Relaxed structures: Pm-3m YPt3(100) on Fm-3m Cu(100)

2 cells of YPt3(100) on 5 of Cu(100), with [01-1] along [01-3]; the film is strained by −2.4% and −2.4% in the plane and +2.5% along its normal. The learned potential PET-MAD placed the film on the substrate, for up to three pairs of terminations. DFT then relaxed up to 6 Å on each side of the interface, with the rest of the substrate held and the rest of the film rigid, and the same atoms of each slab alone.

The interface (35 Cu, 18 Pt and 6 Y atoms), relaxed in r2SCAN+rVV10:
59
Lattice="2.5239 5.0479 0 -5.0479 2.5239 0 0 0 38.4" pbc="T T F"
Cu -2.524 2.523 7.532
Cu 0 2.523 7.532
Cu -2.524 5.047 7.532
Cu 0 5.047 7.532
Cu -2.524 7.57 7.532
Cu -1.263 1.261 9.25
Cu -3.787 3.784 9.25
Cu -1.263 3.784 9.25
Cu 1.261 3.784 9.25
Cu -1.263 6.308 9.25
Cu 0.001 0.001 11.028
Cu -2.523 2.525 11.028
Cu 0.001 2.525 11.028
Cu -2.523 5.049 11.028
Cu 0.001 5.049 11.028
Cu -1.262 1.262 12.782
Cu -3.786 3.786 12.782
Cu -1.262 3.786 12.782
Cu 1.262 3.786 12.782
Cu -1.262 6.31 12.782
Cu 0.001 5.047 14.544
Cu -2.52 2.525 14.56
Cu -0.002 2.521 14.56
Cu -2.525 5.05 14.56
Cu -2.522 7.568 14.56
Cu -1.267 1.242 16.33
Cu -3.784 3.784 16.332
Cu -1.255 3.802 16.33
Cu 1.245 3.79 16.33
Cu -1.242 6.302 16.33
Cu -2.507 2.519 18.065
Cu -0.014 2.523 18.064
Cu -2.52 5.06 18.065
Cu -2.524 7.554 18.064
Cu 0.003 5.044 18.236
Pt -0.944 1.208 20.067
Pt 1.214 3.464 20.069
Pt -1.573 3.83 20.068
Pt -1.211 6.617 20.065
Y -3.779 3.777 22.118
Y 0.007 5.043 22.267
Pt -1.253 2.518 22.433
Pt -2.518 6.303 22.433
Pt -0.614 0.632 24.419
Pt -3.155 1.896 24.418
Pt 0.646 3.139 24.419
Pt -1.895 4.404 24.419
Pt -1.255 2.518 26.518
Y -3.778 3.779 26.547
Y 0.008 5.041 26.547
Pt -2.517 6.304 26.518
Pt -0.625 0.626 28.652
Pt -3.146 1.887 28.652
Pt 0.64 3.15 28.652
Pt -1.887 4.412 28.652
Pt -1.255 2.519 30.601
Pt -2.517 6.305 30.601
Y -3.781 3.78 30.951
Y 0.005 5.042 30.951

The strained slab of Pm-3m YPt3(100) alone (18 Pt and 6 Y atoms), relaxed in r2SCAN+rVV10:
24
Lattice="2.5239 5.0479 0 -5.0479 2.5239 0 0 0 24" pbc="T T F"
Pt -0.619 0.617 6.664
Pt -3.144 1.879 6.664
Pt 0.643 3.141 6.664
Pt -1.881 4.402 6.664
Pt -1.25 2.51 8.701
Y -3.775 3.772 8.669
Y 0.011 5.034 8.669
Pt -2.513 6.296 8.701
Pt -0.62 0.618 10.789
Pt -3.144 1.879 10.789
Pt 0.642 3.141 10.789
Pt -1.882 4.403 10.789
Pt -1.251 2.511 12.87
Y -3.774 3.771 12.899
Y 0.012 5.033 12.899
Pt -2.513 6.297 12.87
Pt -0.621 0.618 15.005
Pt -3.143 1.88 15.005
Pt 0.643 3.142 15.005
Pt -1.883 4.404 15.005
Pt -1.252 2.512 16.953
Pt -2.514 6.298 16.953
Y -3.777 3.772 17.303
Y 0.009 5.034 17.303

The interface (35 Cu, 18 Pt and 6 Y atoms), relaxed in r2SCAN+rVV10:
59
Lattice="2.5239 5.0479 0 -5.0479 2.5239 0 0 0 38.4" pbc="T T F"
Cu -2.524 2.523 7.556
Cu 0 2.523 7.556
Cu -2.524 5.047 7.556
Cu 0 5.047 7.556
Cu -2.524 7.57 7.556
Cu -1.263 1.261 9.274
Cu -3.787 3.784 9.274
Cu -1.263 3.784 9.274
Cu 1.261 3.784 9.274
Cu -1.263 6.308 9.274
Cu 0.001 0.001 11.052
Cu -2.523 2.525 11.052
Cu 0.001 2.525 11.052
Cu -2.523 5.049 11.052
Cu 0.001 5.049 11.052
Cu -1.262 1.262 12.806
Cu -3.786 3.786 12.806
Cu -1.262 3.786 12.806
Cu 1.262 3.786 12.806
Cu -1.262 6.31 12.806
Cu -2.524 2.523 14.614
Cu -0.001 2.533 14.579
Cu -2.532 5.047 14.578
Cu 0.008 5.05 14.579
Cu -2.522 7.565 14.578
Cu -1.229 1.201 16.34
Cu -3.815 3.848 16.34
Cu -1.203 3.818 16.34
Cu -1.325 6.28 16.34
Cu 1.262 3.788 16.456
Cu -2.523 2.521 17.819
Cu -4.964 2.54 18.221
Cu -0.078 2.519 18.217
Cu -2.517 4.968 18.223
Cu -0.014 5.129 18.214
Pt 0.011 1.282 20.49
Y -2.51 2.551 20.489
Y 1.265 3.809 20.506
Pt -1.256 5.078 20.49
Pt -0.626 3.189 22.591
Pt -3.154 4.439 22.591
Pt 0.648 5.709 22.59
Pt -1.88 6.959 22.59
Pt 0.009 1.288 24.695
Y -2.515 2.55 24.699
Y 1.271 3.812 24.697
Pt -1.253 5.074 24.695
Pt -0.622 3.181 26.787
Pt -3.146 4.444 26.788
Pt 0.64 5.706 26.788
Pt -1.883 6.967 26.787
Pt 0.009 1.29 28.862
Y -2.514 2.551 28.887
Y 1.272 3.813 28.887
Pt -1.252 5.076 28.862
Pt -0.621 3.181 30.899
Pt -3.144 4.444 30.9
Pt 0.642 5.706 30.9
Pt -1.883 6.967 30.899

The strained slab of Pm-3m YPt3(100) alone (18 Pt and 6 Y atoms), relaxed in r2SCAN+rVV10:
24
Lattice="2.5239 5.0479 0 -5.0479 2.5239 0 0 0 24" pbc="T T F"
Y -2.513 2.555 6.747
Y 1.273 3.817 6.747
Pt 0.011 1.293 7.023
Pt -1.251 5.079 7.023
Pt -0.62 3.186 8.984
Pt -3.143 4.448 8.984
Pt 0.642 5.71 8.984
Pt -1.882 6.971 8.984
Pt 0.011 1.292 11.093
Y -2.513 2.555 11.082
Y 1.273 3.817 11.082
Pt -1.25 5.078 11.093
Pt -0.619 3.185 13.188
Pt -3.143 4.448 13.189
Pt 0.643 5.71 13.189
Pt -1.881 6.971 13.188
Pt 0.012 1.294 15.264
Y -2.512 2.555 15.288
Y 1.274 3.817 15.288
Pt -1.25 5.08 15.264
Pt -0.619 3.185 17.301
Pt -3.142 4.448 17.302
Pt 0.644 5.71 17.302
Pt -1.881 6.971 17.301
